Relaxed structures from a DFT study of these cases:
- bis(cyclopentadienyl)ruthenium adsorbed on amorphous TiO2 with 4.1 OH per nm²
- the reaction O-H* + RuCp2 → O-Ru(C5H5)* + CpH (RuCp2 = bis(cyclopentadienyl)ruthenium) on amorphous TiO2 with 4.1 OH per nm²
- the reaction RuCp2 → Ru(C5H5)* + C5H5* (RuCp2 = bis(cyclopentadienyl)ruthenium) on amorphous TiO2 with 4.1 OH per nm²

They can include metastable forms and reference structures, such as a clean host or a free molecule. Learned potentials proposed many of the starting structures, and made any amorphous part.

A slab (C10H16O75RuTi36), relaxed in r2SCAN+rVV10 with the first 47 atoms held:
138
Lattice="13 0 0 -6.5 11.2583 0 0 0 32.5" pbc="T T F"
O 7.145 3.862 6
O -3.152 5.491 6.403
O 4.19 3.112 6.476
O 3.922 0.177 6.751
Ti 8.773 4.061 6.781
O -2.293 8.465 6.923
O 9.6 2.466 7.042
Ti 5.65 3.967 7.07
Ti -2.344 6.75 7.476
Ti 3.905 1.723 7.724
O 5.365 5.664 7.66
Ti -2.189 10.043 7.885
O -0.652 6.258 7.987
Ti 9.406 1.253 8.396
O 8.118 4.448 8.43
O 4.618 8.38 8.356
O 4.009 11.092 8.418
O 5.609 2.754 8.466
O 7.615 0.843 8.588
O 2.293 1.978 8.579
O -0.467 9.516 8.633
O -3.709 9.711 8.83
Ti 5.281 6.845 9.042
O 4.681 0.531 9.054
O -3.212 6.684 9.059
O 7.301 7.459 9.077
O 1.489 4.777 9.332
O 6.505 10.214 9.358
Ti 4.756 9.804 9.48
Ti 6.247 1.338 9.596
Ti 8.244 5.801 9.605
Ti 0.102 5.889 9.558
Ti -5.104 9.102 9.731
O 9.808 2.031 9.946
O 3.756 6.204 9.909
Ti 1.299 1.832 10.098
Ti 0.307 9.35 10.187
O 2.165 9.78 10.227
O -0.526 1.768 10.281
O 6.402 5.481 10.282
O 0.693 7.411 10.531
Ti 2.87 4.807 10.566
O -1.097 5.112 10.661
O 4.293 3.589 10.766
O 5.373 8.192 10.752
O -0.17 11.157 10.923
O 1.778 0.325 10.963
O 6.779 2.569 11.075
Ti 10.991 1.424 11.197
O 8.902 5.04 11.154
O 1.8 3.095 11.323
O -1.381 8.979 11.279
O 4.387 10.723 11.273
Ti 5.807 4.261 11.448
O -4.394 8.756 11.434
Ti -2.453 4.95 11.837
Ti 2.669 10.12 11.958
O 10.697 3.054 12.149
O 1.962 5.507 12.112
O 8.762 0.71 12.165
Ti 1.505 7.299 12.301
Ti -2.839 8.575 12.329
O 4.688 5.587 12.374
Ti 5.083 7.503 12.367
O 3.125 8.131 12.367
O 0.932 9.353 12.428
O -2.444 6.764 12.529
Ti -0.751 10.421 12.618
Ti 2.147 0.091 12.729
Ti 7.45 1.836 12.68
O -2.699 10.61 12.721
O 6.81 6.991 12.98
O 11.911 1.186 13.083
Ti 1.869 3.439 13.192
O 6.339 3.895 13.321
O 6.243 0.745 13.469
O 2.173 1.678 13.522
O 5.462 8.975 13.476
O -5.595 10.359 13.632
O -2.205 4.749 13.788
O 0.472 6.91 13.837
Ti -1.454 2.994 13.881
Ti 5.418 10.809 13.932
O 0.264 3.668 13.954
H 0.208 5.983 13.953
Ti 7.326 8.366 14.009
O -1.164 9.174 13.977
O 3.496 10.493 14.033
O 8.374 2.586 14.131
O -3.769 8.184 14.063
O 3.247 4.034 14.237
Ti 4.783 4.949 14.205
Ti -2.922 6.431 14.433
O 4.399 6.686 14.678
H 7.076 0.344 15.004
O 8.534 5.591 15.015
Ti 7.494 4.139 15.059
Ti -0.401 8.311 15.347
H -2.708 11.051 15.311
O 10.772 2.419 15.38
O 1.416 8.821 15.379
O -1.634 6.856 15.547
O 7.848 0.313 15.599
Ti 2.697 10.016 15.638
O 5.874 4.626 15.697
O 6.768 8.07 15.688
O 5.798 11.173 15.656
Ti 9.059 1.848 15.798
H 2.742 2.181 16.01
Ti 5.045 7.581 16.146
H 6.625 10.952 16.112
C -3.409 11.231 16.114
O 3.984 8.993 16.447
C 2.534 1.236 16.484
O 8.161 3.171 16.544
O 9.823 0.331 16.822
O -0.875 9.224 16.791
H 10.795 0.299 16.855
H -3.736 9.173 16.953
C -3.941 10.232 16.994
H -1.496 9.871 17.184
H 5.414 5.658 17.474
C 1.656 1.021 17.592
O 5.029 6.537 17.613
H 6.578 0.331 17.753
C -4.829 10.881 17.909
H 1.08 1.78 18.099
H 5.479 2.757 18.111
Ru 3.673 0.462 18.16
C 5.835 0.585 18.493
C 5.253 1.872 18.686
H -5.389 10.4 18.697
C -1.236 10.949 19.453
H -0.988 9.905 19.568
C 4.323 1.776 19.767
C 4.331 0.428 20.241
H 3.716 2.58 20.152
H 3.738 0.038 21.053

A slab (C10H16O75RuTi36), relaxed in r2SCAN+rVV10 with the first 47 atoms held:
138
Lattice="13 0 0 -6.5 11.2583 0 0 0 32.5" pbc="T T F"
O 7.145 3.862 6
O -3.152 5.491 6.403
O 4.19 3.112 6.476
O 3.922 0.177 6.751
Ti 8.773 4.061 6.781
O -2.293 8.465 6.923
O 9.6 2.466 7.042
Ti 5.65 3.967 7.07
Ti -2.344 6.75 7.476
Ti 3.905 1.723 7.724
O 5.365 5.664 7.66
Ti -2.189 10.043 7.885
O -0.652 6.258 7.987
Ti 9.406 1.253 8.396
O 8.118 4.448 8.43
O 4.618 8.38 8.356
O 4.009 11.092 8.418
O 5.609 2.754 8.466
O 7.615 0.843 8.588
O 2.293 1.978 8.579
O -0.467 9.516 8.633
O -3.709 9.711 8.83
Ti 5.281 6.845 9.042
O 4.681 0.531 9.054
O -3.212 6.684 9.059
O 7.301 7.459 9.077
O 1.489 4.777 9.332
O 6.505 10.214 9.358
Ti 4.756 9.804 9.48
Ti 6.247 1.338 9.596
Ti 8.244 5.801 9.605
Ti 0.102 5.889 9.558
Ti -5.104 9.102 9.731
O 9.808 2.031 9.946
O 3.756 6.204 9.909
Ti 1.299 1.832 10.098
Ti 0.307 9.35 10.187
O 2.165 9.78 10.227
O -0.526 1.768 10.281
O 6.402 5.481 10.282
O 0.693 7.411 10.531
Ti 2.87 4.807 10.566
O -1.097 5.112 10.661
O 4.293 3.589 10.766
O 5.373 8.192 10.752
O -0.17 11.157 10.923
O 1.778 0.325 10.963
O 6.781 2.57 11.072
Ti 10.991 1.423 11.196
O 8.899 5.041 11.155
O 1.8 3.099 11.318
O -1.377 8.98 11.298
O 4.389 10.722 11.274
Ti 5.808 4.26 11.446
O -4.399 8.751 11.433
Ti -2.456 4.949 11.835
Ti 2.668 10.124 11.958
O 10.697 3.054 12.144
O 1.963 5.507 12.111
O 8.762 0.709 12.168
Ti 1.511 7.302 12.3
Ti -2.851 8.572 12.328
O 4.693 5.59 12.373
Ti 5.088 7.506 12.369
O 3.13 8.132 12.368
O 0.936 9.351 12.43
O -2.443 6.764 12.531
Ti -0.75 10.417 12.629
Ti 2.147 0.092 12.731
Ti 7.448 1.838 12.68
O -2.7 10.598 12.738
O 6.817 6.992 12.981
O 11.915 1.191 13.08
Ti 1.854 3.45 13.188
O 6.34 3.891 13.318
O 6.236 0.754 13.465
O 2.118 1.683 13.509
O 5.467 8.97 13.486
O -5.593 10.359 13.632
O -2.23 4.742 13.784
O 0.484 6.906 13.837
Ti -1.459 2.998 13.879
O 0.25 3.697 13.95
H 0.213 5.979 13.945
Ti 5.419 10.814 13.929
Ti 7.326 8.364 14.016
O -1.124 9.205 14.029
O 3.506 10.498 14.037
O 8.373 2.582 14.135
O -3.761 8.191 14.063
O 3.251 4.028 14.218
Ti 4.784 4.949 14.2
Ti -2.925 6.428 14.433
O 4.402 6.683 14.682
H 7.073 0.336 15.022
O 8.526 5.592 15.019
Ti 7.495 4.136 15.061
H 4.159 1.756 15.262
O 10.771 2.421 15.38
Ti -0.375 8.283 15.365
O 1.44 8.806 15.39
O -1.62 6.83 15.53
H -2.66 10.349 15.493
O 7.853 0.305 15.604
Ti 2.709 10.012 15.643
O 5.87 4.612 15.694
O 6.78 8.055 15.695
O 5.816 11.183 15.652
Ti 9.061 1.845 15.799
C 3.481 1.256 15.936
H -6.282 11.163 16.012
Ti 5.053 7.578 16.149
C -3.178 11.102 16.067
O 4.004 9 16.448
O 8.167 3.17 16.547
O 9.831 0.329 16.824
C 2.556 1.891 16.816
O -0.853 9.136 16.848
H 10.802 0.298 16.867
H 2.43 2.956 16.939
C -4.19 10.856 17.051
H -1.379 9.904 17.153
H -4.532 9.884 17.377
C 1.835 0.87 17.515
H 5.394 5.641 17.468
O 5.022 6.525 17.609
Ru 3.953 0.713 17.987
H 0.296 11.211 18.005
H 6.205 2.566 18.177
H 1.075 1.03 18.264
C 6.026 0.384 18.626
C 5.715 1.772 18.721
C -1.351 10.927 19.5
C 4.646 1.917 19.657
H -1.355 9.859 19.657
H 4.178 2.846 19.943
C 4.298 0.618 20.14
H 3.525 0.396 20.859

A slab (C10H16O75RuTi36), relaxed in r2SCAN+rVV10 with the first 47 atoms held:
138
Lattice="13 0 0 -6.5 11.2583 0 0 0 32.5" pbc="T T F"
O 7.145 3.862 6
O -3.152 5.491 6.403
O 4.19 3.112 6.476
O 3.922 0.177 6.751
Ti 8.773 4.061 6.781
O -2.293 8.465 6.923
O 9.6 2.466 7.042
Ti 5.65 3.967 7.07
Ti -2.344 6.75 7.476
Ti 3.905 1.723 7.724
O 5.365 5.664 7.66
Ti -2.189 10.043 7.885
O -0.652 6.258 7.987
Ti 9.406 1.253 8.396
O 8.118 4.448 8.43
O 4.618 8.38 8.356
O 4.009 11.092 8.418
O 5.609 2.754 8.466
O 7.615 0.843 8.588
O 2.293 1.978 8.579
O -0.467 9.516 8.633
O -3.709 9.711 8.83
Ti 5.281 6.845 9.042
O 4.681 0.531 9.054
O -3.212 6.684 9.059
O 7.301 7.459 9.077
O 1.489 4.777 9.332
O 6.505 10.214 9.358
Ti 4.756 9.804 9.48
Ti 6.247 1.338 9.596
Ti 8.244 5.801 9.605
Ti 0.102 5.889 9.558
Ti -5.104 9.102 9.731
O 9.808 2.031 9.946
O 3.756 6.204 9.909
Ti 1.299 1.832 10.098
Ti 0.307 9.35 10.187
O 2.165 9.78 10.227
O -0.526 1.768 10.281
O 6.402 5.481 10.282
O 0.693 7.411 10.531
Ti 2.87 4.807 10.566
O -1.097 5.112 10.661
O 4.293 3.589 10.766
O 5.373 8.192 10.752
O -0.17 11.157 10.923
O 1.778 0.325 10.963
O 6.779 2.57 11.074
Ti 10.991 1.424 11.197
O 8.902 5.04 11.154
O 1.801 3.095 11.324
O -1.381 8.979 11.281
O 4.387 10.723 11.273
Ti 5.807 4.261 11.448
O -4.395 8.755 11.434
Ti -2.453 4.95 11.837
Ti 2.669 10.122 11.958
O 10.697 3.055 12.149
O 1.963 5.507 12.112
O 8.762 0.711 12.166
Ti 1.506 7.299 12.301
Ti -2.841 8.574 12.329
O 4.689 5.586 12.375
Ti 5.084 7.503 12.367
O 3.126 8.13 12.367
O 0.932 9.353 12.428
O -2.444 6.764 12.529
Ti -0.75 10.421 12.619
Ti 2.148 0.093 12.73
Ti 7.449 1.838 12.68
O -2.7 10.608 12.723
O 6.811 6.991 12.98
O 11.912 1.187 13.082
Ti 1.87 3.439 13.193
O 6.341 3.893 13.321
O 6.243 0.746 13.469
O 2.176 1.678 13.525
O 5.463 8.975 13.476
O -5.594 10.36 13.632
O -2.204 4.749 13.788
O 0.474 6.911 13.836
Ti -1.454 2.995 13.881
Ti 5.418 10.809 13.93
O 0.265 3.667 13.955
H 0.209 5.984 13.953
Ti 7.326 8.367 14.009
O -1.161 9.179 13.982
O 3.496 10.493 14.033
O 8.376 2.585 14.132
O -3.768 8.185 14.062
O 3.248 4.033 14.238
Ti 4.784 4.949 14.205
Ti -2.921 6.431 14.433
O 4.4 6.685 14.679
H 7.078 0.344 15.004
O 8.535 5.59 15.015
Ti 7.496 4.139 15.059
H -2.71 11.027 15.324
O 10.773 2.419 15.38
Ti -0.399 8.311 15.35
O 1.417 8.82 15.382
O -1.633 6.855 15.547
O 7.848 0.313 15.6
Ti 2.698 10.016 15.638
O 5.875 4.625 15.696
O 6.77 8.069 15.687
O 5.798 11.173 15.654
Ti 9.061 1.848 15.798
H 2.75 2.164 16.018
Ti 5.047 7.582 16.146
H 6.635 10.98 16.104
C -3.413 11.212 16.125
O 3.986 8.994 16.447
C 2.535 1.22 16.493
O 8.163 3.171 16.544
O 9.824 0.33 16.823
O -0.874 9.221 16.795
H 10.795 0.297 16.858
H -3.754 9.156 16.963
C -3.954 10.216 17.002
H -1.498 9.865 17.188
H 5.417 5.66 17.474
C 1.65 1.01 17.595
O 5.032 6.538 17.613
H 6.567 0.351 17.759
C -4.844 10.87 17.913
H 1.076 1.772 18.1
Ru 3.662 0.44 18.175
H 5.439 2.757 18.168
C 5.822 0.582 18.506
C 5.225 1.858 18.726
H -5.411 10.392 18.696
H -0.976 9.877 19.544
C -1.235 10.92 19.45
C 4.299 1.729 19.807
H 3.684 2.518 20.21
C 4.324 0.373 20.254
H -2.762 11.217 21.059

A slab (C10H16O75RuTi36), relaxed in r2SCAN+rVV10 with the first 47 atoms held:
138
Lattice="13 0 0 -6.5 11.2583 0 0 0 32.5" pbc="T T F"
O 7.145 3.862 6
O -3.152 5.491 6.403
O 4.19 3.112 6.476
O 3.922 0.177 6.751
Ti 8.773 4.061 6.781
O -2.293 8.465 6.923
O 9.6 2.466 7.042
Ti 5.65 3.967 7.07
Ti -2.344 6.75 7.476
Ti 3.905 1.723 7.724
O 5.365 5.664 7.66
Ti -2.189 10.043 7.885
O -0.652 6.258 7.987
Ti 9.406 1.253 8.396
O 8.118 4.448 8.43
O 4.618 8.38 8.356
O 4.009 11.092 8.418
O 5.609 2.754 8.466
O 7.615 0.843 8.588
O 2.293 1.978 8.579
O -0.467 9.516 8.633
O -3.709 9.711 8.83
Ti 5.281 6.845 9.042
O 4.681 0.531 9.054
O -3.212 6.684 9.059
O 7.301 7.459 9.077
O 1.489 4.777 9.332
O 6.505 10.214 9.358
Ti 4.756 9.804 9.48
Ti 6.247 1.338 9.596
Ti 8.244 5.801 9.605
Ti 0.102 5.889 9.558
Ti -5.104 9.102 9.731
O 9.808 2.031 9.946
O 3.756 6.204 9.909
Ti 1.299 1.832 10.098
Ti 0.307 9.35 10.187
O 2.165 9.78 10.227
O -0.526 1.768 10.281
O 6.402 5.481 10.282
O 0.693 7.411 10.531
Ti 2.87 4.807 10.566
O -1.097 5.112 10.661
O 4.293 3.589 10.766
O 5.373 8.192 10.752
O -0.17 11.157 10.923
O 1.778 0.325 10.963
O 6.781 2.57 11.071
Ti 10.991 1.423 11.197
O 8.899 5.04 11.155
O 1.801 3.099 11.319
O -1.379 8.981 11.295
O 4.389 10.722 11.275
Ti 5.808 4.258 11.445
O -4.397 8.754 11.434
Ti -2.456 4.95 11.835
Ti 2.667 10.124 11.957
O 10.697 3.055 12.144
O 1.963 5.508 12.11
O 8.762 0.71 12.167
Ti 1.51 7.301 12.3
Ti -2.849 8.573 12.331
O 4.694 5.588 12.373
Ti 5.087 7.505 12.369
O 3.128 8.132 12.368
O 0.935 9.352 12.43
O -2.444 6.764 12.531
Ti -0.751 10.418 12.628
Ti 2.144 0.089 12.731
Ti 7.448 1.84 12.68
O -2.7 10.603 12.74
O 6.815 6.99 12.981
O 11.914 1.191 13.08
Ti 1.853 3.448 13.188
O 6.342 3.887 13.317
O 6.238 0.754 13.466
O 2.107 1.681 13.51
O 5.464 8.968 13.487
O -5.596 10.356 13.632
O -2.232 4.742 13.784
O 0.483 6.903 13.837
Ti -1.459 2.998 13.878
O 0.248 3.701 13.947
H 0.212 5.976 13.944
Ti 5.418 10.813 13.927
Ti 7.324 8.362 14.017
O -1.131 9.197 14.02
O 3.505 10.499 14.035
O 8.375 2.582 14.135
O -3.764 8.189 14.065
O 3.253 4.022 14.216
Ti 4.785 4.946 14.198
Ti -2.927 6.428 14.434
O 4.399 6.679 14.682
H 7.076 0.337 15.018
O 8.526 5.592 15.02
Ti 7.495 4.135 15.061
H 4.207 1.671 15.22
O 10.772 2.422 15.38
Ti -0.377 8.283 15.359
O 1.438 8.807 15.382
O -1.621 6.83 15.531
H -2.725 10.288 15.523
O 7.853 0.305 15.604
Ti 2.707 10.012 15.641
O 5.87 4.609 15.692
O 6.777 8.054 15.696
O 5.813 11.181 15.65
Ti 9.063 1.844 15.799
C 3.507 1.219 15.905
H -6.283 11.162 16.004
Ti 5.05 7.576 16.148
C -3.211 11.077 16.075
O 4 8.998 16.447
O 8.167 3.168 16.547
O 9.831 0.328 16.824
C 2.606 1.916 16.763
O -0.85 9.142 16.84
H 10.802 0.294 16.865
H 2.524 2.988 16.855
H -1.384 9.906 17.142
C -4.235 10.901 17.062
H -4.616 9.954 17.416
C 1.842 0.947 17.487
H 5.392 5.639 17.462
O 5.018 6.522 17.607
Ru 3.951 0.715 17.975
H 0.302 11.255 17.981
H 1.087 1.16 18.228
H 6.173 2.597 18.208
C 6.028 0.404 18.612
C 5.695 1.785 18.736
C -1.339 10.916 19.471
H -1.327 9.845 19.604
C 4.624 1.893 19.674
H 4.141 2.809 19.978
C 4.295 0.58 20.128
H 3.525 0.331 20.841

A slab (C10H16O75RuTi36), relaxed in r2SCAN+rVV10 with the first 47 atoms held:
138
Lattice="13 0 0 -6.5 11.2583 0 0 0 32.5" pbc="T T F"
O 7.145 3.862 6
O -3.152 5.491 6.403
O 4.19 3.112 6.476
O 3.922 0.177 6.751
Ti 8.773 4.061 6.781
O -2.293 8.465 6.923
O 9.6 2.466 7.042
Ti 5.65 3.967 7.07
Ti -2.344 6.75 7.476
Ti 3.905 1.723 7.724
O 5.365 5.664 7.66
Ti -2.189 10.043 7.885
O -0.652 6.258 7.987
Ti 9.406 1.253 8.396
O 8.118 4.448 8.43
O 4.618 8.38 8.356
O 4.009 11.092 8.418
O 5.609 2.754 8.466
O 7.615 0.843 8.588
O 2.293 1.978 8.579
O -0.467 9.516 8.633
O -3.709 9.711 8.83
Ti 5.281 6.845 9.042
O 4.681 0.531 9.054
O -3.212 6.684 9.059
O 7.301 7.459 9.077
O 1.489 4.777 9.332
O 6.505 10.214 9.358
Ti 4.756 9.804 9.48
Ti 6.247 1.338 9.596
Ti 8.244 5.801 9.605
Ti 0.102 5.889 9.558
Ti -5.104 9.102 9.731
O 9.808 2.031 9.946
O 3.756 6.204 9.909
Ti 1.299 1.832 10.098
Ti 0.307 9.35 10.187
O 2.165 9.78 10.227
O -0.526 1.768 10.281
O 6.402 5.481 10.282
O 0.693 7.411 10.531
Ti 2.87 4.807 10.566
O -1.097 5.112 10.661
O 4.293 3.589 10.766
O 5.373 8.192 10.752
O -0.17 11.157 10.923
O 1.778 0.325 10.963
O 6.78 2.567 11.075
Ti 10.989 1.42 11.197
O 8.901 5.036 11.153
O 1.805 3.083 11.339
O -1.388 8.985 11.263
O 4.386 10.723 11.272
Ti 5.808 4.261 11.446
O -4.386 8.779 11.436
Ti -2.454 4.953 11.835
Ti 2.668 10.118 11.956
O 10.699 3.052 12.146
O 1.963 5.516 12.101
O 8.769 0.711 12.168
Ti 1.507 7.294 12.301
Ti -2.827 8.579 12.334
O 4.692 5.592 12.369
Ti 5.08 7.511 12.371
O 3.125 8.139 12.369
O 0.93 9.36 12.428
O -2.452 6.765 12.525
Ti -0.751 10.43 12.617
Ti 2.141 0.07 12.721
Ti 7.455 1.835 12.681
O -2.696 10.624 12.728
O 6.807 6.988 12.978
O 11.925 1.179 13.088
Ti 1.869 3.388 13.208
O 6.341 3.895 13.318
O 6.245 0.745 13.469
O 5.456 8.969 13.5
O 2.141 1.635 13.571
O -5.594 10.345 13.637
O -2.201 4.755 13.784
O 0.48 6.896 13.836
Ti -1.459 3.003 13.873
O -1.187 9.128 13.925
O 0.263 3.664 13.964
H 0.22 5.968 13.952
Ti 7.315 8.35 14.024
Ti 5.421 10.816 13.956
O 8.374 2.586 14.135
O -3.779 8.18 14.066
O 3.505 10.508 14.055
O 3.262 4.011 14.203
Ti 4.786 4.949 14.196
Ti -2.925 6.44 14.435
O 4.381 6.678 14.677
O 8.538 5.589 15.011
H 7.044 0.343 15.073
Ti 7.495 4.14 15.059
H 4.047 1.533 15.186
Ti -0.407 8.316 15.319
O 10.769 2.424 15.371
O 1.4 8.828 15.375
O -1.633 6.866 15.548
O 7.848 0.32 15.619
Ti 2.687 10.023 15.649
H -4.232 10.794 15.597
O 5.873 4.625 15.689
O 6.763 8.023 15.698
O 5.836 11.187 15.68
Ti 9.056 1.848 15.803
H 0.192 0.256 16.008
C 3.878 1.015 16.117
Ti 5.03 7.572 16.146
H 1.731 4.185 16.308
C -3.586 11.239 16.339
O 3.98 8.999 16.438
O 8.162 3.175 16.545
H -0.253 2.382 16.642
O -0.884 9.285 16.742
O 9.841 0.334 16.819
H 10.813 0.288 16.844
H -1.71 9.705 17.018
C 1.535 3.61 17.2
C 4.57 1.241 17.345
C 0.503 2.637 17.367
H 5.361 1.96 17.5
H 5.375 5.635 17.451
Ru 2.458 1.676 17.644
O 4.97 6.504 17.597
C -3.492 10.828 17.71
H -4.081 10.056 18.183
C 4.034 0.355 18.331
C 2.262 3.698 18.424
H 3.098 4.353 18.615
C 0.596 2.119 18.696
H -0.051 1.375 19.135
C 1.682 2.777 19.349
H 4.355 0.279 19.358
H 2.007 2.607 20.364

A slab (C5H10O75RuTi36), relaxed in r2SCAN+rVV10 with the first 47 atoms held:
127
Lattice="13 0 0 -6.5 11.2583 0 0 0 32.5" pbc="T T F"
O 7.145 3.862 6
O -3.152 5.491 6.403
O 4.19 3.112 6.476
O 3.922 0.177 6.751
Ti 8.773 4.061 6.781
O -2.293 8.465 6.923
O 9.6 2.466 7.042
Ti 5.65 3.967 7.07
Ti -2.344 6.75 7.476
Ti 3.905 1.723 7.724
O 5.365 5.664 7.66
Ti -2.189 10.043 7.885
O -0.652 6.258 7.987
Ti 9.406 1.253 8.396
O 8.118 4.448 8.43
O 4.618 8.38 8.356
O 4.009 11.092 8.418
O 5.609 2.754 8.466
O 7.615 0.843 8.588
O 2.293 1.978 8.579
O -0.467 9.516 8.633
O -3.709 9.711 8.83
Ti 5.281 6.845 9.042
O 4.681 0.531 9.054
O -3.212 6.684 9.059
O 7.301 7.459 9.077
O 1.489 4.777 9.332
O 6.505 10.214 9.358
Ti 4.756 9.804 9.48
Ti 6.247 1.338 9.596
Ti 8.244 5.801 9.605
Ti 0.102 5.889 9.558
Ti -5.104 9.102 9.731
O 9.808 2.031 9.946
O 3.756 6.204 9.909
Ti 1.299 1.832 10.098
Ti 0.307 9.35 10.187
O 2.165 9.78 10.227
O -0.526 1.768 10.281
O 6.402 5.481 10.282
O 0.693 7.411 10.531
Ti 2.87 4.807 10.566
O -1.097 5.112 10.661
O 4.293 3.589 10.766
O 5.373 8.192 10.752
O -0.17 11.157 10.923
O 1.778 0.325 10.963
O 6.775 2.574 11.075
Ti 10.994 1.437 11.205
O 8.898 5.052 11.158
O 1.803 3.087 11.334
O -1.381 8.982 11.28
O 4.381 10.737 11.271
Ti 5.804 4.265 11.452
O -4.438 8.76 11.466
Ti -2.452 4.955 11.834
Ti 2.665 10.141 11.962
O 1.955 5.504 12.111
O 8.752 0.723 12.16
O 10.673 3.069 12.155
Ti 1.506 7.299 12.297
Ti -2.843 8.578 12.314
O 4.665 5.572 12.377
Ti 5.071 7.493 12.351
O 3.124 8.112 12.359
O 0.928 9.344 12.424
O -2.428 6.773 12.51
Ti -0.739 10.424 12.627
Ti 2.181 0.132 12.737
Ti 7.446 1.855 12.686
O -2.691 10.611 12.719
O 6.801 6.926 12.965
O 11.931 1.236 13.068
Ti 1.895 3.46 13.204
O 6.341 3.896 13.323
O 5.537 8.987 13.364
O 6.241 0.756 13.465
O 2.254 1.703 13.556
O -5.507 10.388 13.731
O -2.168 4.772 13.782
O 0.473 6.888 13.847
Ti -1.432 2.992 13.872
H 0.205 5.959 13.944
Ti 7.36 8.355 13.881
Ti 5.367 10.815 13.902
O 0.291 3.672 13.962
O -3.741 8.177 14.034
O -1.146 9.208 14.016
O 3.445 10.435 13.966
O 8.381 2.6 14.134
Ti 4.803 4.971 14.212
O 3.25 4.088 14.264
Ti -2.899 6.432 14.421
O 4.471 6.729 14.686
H 7.09 0.351 15.004
O 8.548 5.622 15.01
Ti 7.517 4.155 15.06
Ti -0.336 8.276 15.317
O 1.445 8.83 15.32
O 10.783 2.444 15.373
O 7.874 0.325 15.582
O -1.638 6.892 15.562
O 6.798 8.283 15.628
Ti 2.712 10.036 15.615
H -2.629 10.613 15.615
O 5.64 11.05 15.571
O 5.9 4.638 15.697
Ti 9.075 1.864 15.802
Ru -5.437 10.339 16.004
Ti 5.092 7.659 16.139
H 2.462 1.6 16.22
C -3.396 10.703 16.372
O 8.193 3.203 16.543
O 3.939 8.969 16.479
C 2.347 0.632 16.685
O 9.853 0.348 16.799
H 10.829 0.296 16.764
O -0.682 9.133 16.875
H -3.544 8.609 17.17
C -3.86 9.643 17.211
H 5.555 5.717 17.423
H -1.502 9.159 17.375
O 5.219 6.611 17.593
C 1.417 0.287 17.712
C -4.919 10.162 18.041
H 0.665 0.944 18.123
H -5.486 9.608 18.773

A slab (H6O75Ti36), relaxed in r2SCAN+rVV10 with the first 47 atoms held:
117
Lattice="13 0 0 -6.5 11.2583 0 0 0 32.5" pbc="T T F"
O 7.145 3.862 6
O -3.152 5.491 6.403
O 4.19 3.112 6.476
O 3.922 0.177 6.751
Ti 8.773 4.061 6.781
O -2.293 8.465 6.923
O 9.6 2.466 7.042
Ti 5.65 3.967 7.07
Ti -2.344 6.75 7.476
Ti 3.905 1.723 7.724
O 5.365 5.664 7.66
Ti -2.189 10.043 7.885
O -0.652 6.258 7.987
Ti 9.406 1.253 8.396
O 8.118 4.448 8.43
O 4.618 8.38 8.356
O 4.009 11.092 8.418
O 5.609 2.754 8.466
O 7.615 0.843 8.588
O 2.293 1.978 8.579
O -0.467 9.516 8.633
O -3.709 9.711 8.83
Ti 5.281 6.845 9.042
O 4.681 0.531 9.054
O -3.212 6.684 9.059
O 7.301 7.459 9.077
O 1.489 4.777 9.332
O 6.505 10.214 9.358
Ti 4.756 9.804 9.48
Ti 6.247 1.338 9.596
Ti 8.244 5.801 9.605
Ti 0.102 5.889 9.558
Ti -5.104 9.102 9.731
O 9.808 2.031 9.946
O 3.756 6.204 9.909
Ti 1.299 1.832 10.098
Ti 0.307 9.35 10.187
O 2.165 9.78 10.227
O -0.526 1.768 10.281
O 6.402 5.481 10.282
O 0.693 7.411 10.531
Ti 2.87 4.807 10.566
O -1.097 5.112 10.661
O 4.293 3.589 10.766
O 5.373 8.192 10.752
O -0.17 11.157 10.923
O 1.778 0.325 10.963
O 6.781 2.569 11.074
Ti 10.989 1.424 11.197
O 8.903 5.039 11.155
O 1.808 3.08 11.344
O -1.386 8.983 11.264
O 4.386 10.725 11.275
Ti 5.807 4.258 11.445
O -4.388 8.753 11.43
Ti -2.453 4.951 11.837
Ti 2.662 10.128 11.959
O 10.703 3.055 12.148
O 1.959 5.519 12.099
O 8.767 0.722 12.161
Ti 1.507 7.296 12.299
Ti -2.828 8.579 12.326
O 4.685 5.589 12.363
Ti 5.071 7.502 12.362
O 3.122 8.132 12.358
O 0.93 9.357 12.428
O -2.44 6.764 12.529
Ti -0.753 10.431 12.619
Ti 2.147 0.089 12.731
Ti 7.456 1.846 12.683
O -2.699 10.618 12.718
O 6.797 6.988 12.992
O 11.912 1.183 13.089
Ti 1.872 3.394 13.216
O 6.335 3.897 13.316
O 6.252 0.747 13.466
O 5.456 8.988 13.453
O 2.159 1.647 13.593
O -5.585 10.342 13.62
O -2.222 4.747 13.793
Ti -1.457 3 13.882
O 0.258 3.676 13.949
O 0.495 6.899 13.859
O -1.181 9.144 13.936
Ti 5.406 10.802 13.917
H 0.254 5.965 13.978
Ti 7.325 8.366 14.004
O 3.474 10.486 14.022
O 8.379 2.607 14.13
O -3.777 8.182 14.06
O 3.252 4.036 14.218
Ti 4.781 4.957 14.191
Ti -2.925 6.437 14.428
O 4.384 6.7 14.654
H 7.07 0.369 15.02
O 8.525 5.622 15.012
Ti 7.494 4.163 15.056
Ti -0.393 8.292 15.306
O 10.782 2.405 15.378
O 1.38 8.871 15.396
O -1.634 6.861 15.548
O 7.856 0.344 15.593
Ti 2.694 10.046 15.641
O 5.879 4.672 15.681
O 6.731 8.145 15.694
O 5.783 11.11 15.662
Ti 9.056 1.871 15.803
Ti 5.021 7.57 16.139
H 6.275 10.417 16.127
O 3.972 8.992 16.434
O 8.174 3.211 16.537
O 9.819 0.347 16.825
O -0.912 9.172 16.803
H 10.79 0.329 16.867
H -1.753 9.023 17.243
H 5.363 5.655 17.529
O 5.004 6.549 17.617
